Relaxed crystal structures

BaThBi2 (Fm-3m), relaxed in r2SCAN+rVV10:
{"group": "Fm-3m", "cell": {"a": 8.158}, "sites": [["Ba", "4a", 0, 0, 0], ["Th", "4b", 0.5, 0.5, 0.5], ["Bi", "8c", 0.25, 0.25, 0.25]]}

BaThPb2 (Fm-3m), relaxed in r2SCAN+rVV10:
{"group": "Fm-3m", "cell": {"a": 8.124}, "sites": [["Ba", "4a", 0, 0, 0], ["Th", "4b", 0.5, 0.5, 0.5], ["Pb", "8c", 0.25, 0.25, 0.25]]}

Ba2AuBi6 (Fm-3m), relaxed in r2SCAN+rVV10:
{"group": "Fm-3m", "cell": {"a": 10.637}, "sites": [["Ba", "8c", 0.25, 0.25, 0.25], ["Au", "4a", 0, 0, 0], ["Bi", "24e", 0.2729, 0, 0]]}

Ba2ScBi6 (Fm-3m), relaxed in r2SCAN+rVV10:
{"group": "Fm-3m", "cell": {"a": 10.686}, "sites": [["Ba", "8c", 0.25, 0.25, 0.25], ["Sc", "4a", 0, 0, 0], ["Bi", "24e", 0.2721, 0, 0]]}

Ba2MgBi6 (Fm-3m), relaxed in r2SCAN+rVV10:
{"group": "Fm-3m", "cell": {"a": 10.667}, "sites": [["Ba", "8c", 0.25, 0.25, 0.25], ["Mg", "4a", 0, 0, 0], ["Bi", "24e", 0.2734, 0, 0]]}

Ba2PtPo6 (Fm-3m), relaxed in r2SCAN+rVV10:
{"group": "Fm-3m", "cell": {"a": 10.765}, "sites": [["Ba", "8c", 0.25, 0.25, 0.25], ["Pt", "4a", 0, 0, 0], ["Po", "24e", 0.2564, 0, 0]]}

Ba2RuPo6 (Fm-3m), relaxed in r2SCAN+rVV10:
{"group": "Fm-3m", "cell": {"a": 10.667}, "sites": [["Ba", "8c", 0.25, 0.25, 0.25], ["Ru", "4a", 0, 0, 0], ["Po", "24e", 0.2573, 0, 0]]}

Ba2PtAuBi6 (Fm-3m), relaxed in r2SCAN+rVV10:
{"group": "Fm-3m", "cell": {"a": 11.124}, "sites": [["Ba", "8c", 0.25, 0.25, 0.25], ["Au", "4a", 0, 0, 0], ["Pt", "4b", 0.5, 0.5, 0.5], ["Bi", "24e", 0.2542, 0, 0]]}

BaAcSn2 (Fm-3m), relaxed in r2SCAN+rVV10:
{"group": "Fm-3m", "cell": {"a": 8.274}, "sites": [["Ba", "4a", 0, 0, 0], ["Ac", "4b", 0.5, 0.5, 0.5], ["Sn", "8c", 0.25, 0.25, 0.25]]}

BaLaTl2 (Fm-3m), relaxed in r2SCAN+rVV10:
{"group": "Fm-3m", "cell": {"a": 8.166}, "sites": [["Ba", "4a", 0, 0, 0], ["La", "4b", 0.5, 0.5, 0.5], ["Tl", "8c", 0.25, 0.25, 0.25]]}

Ba2HgBi6 (Fm-3m), relaxed in r2SCAN+rVV10:
{"group": "Fm-3m", "cell": {"a": 10.774}, "sites": [["Ba", "8c", 0.25, 0.25, 0.25], ["Hg", "4a", 0, 0, 0], ["Bi", "24e", 0.2785, 0, 0]]}

Ba2AuBi6 (Fm-3m), relaxed in r2SCAN:
{"group": "Fm-3m", "cell": {"a": 10.708}, "sites": [["Ba", "8c", 0.25, 0.25, 0.25], ["Au", "4a", 0, 0, 0], ["Bi", "24e", 0.2731, 0, 0]]}
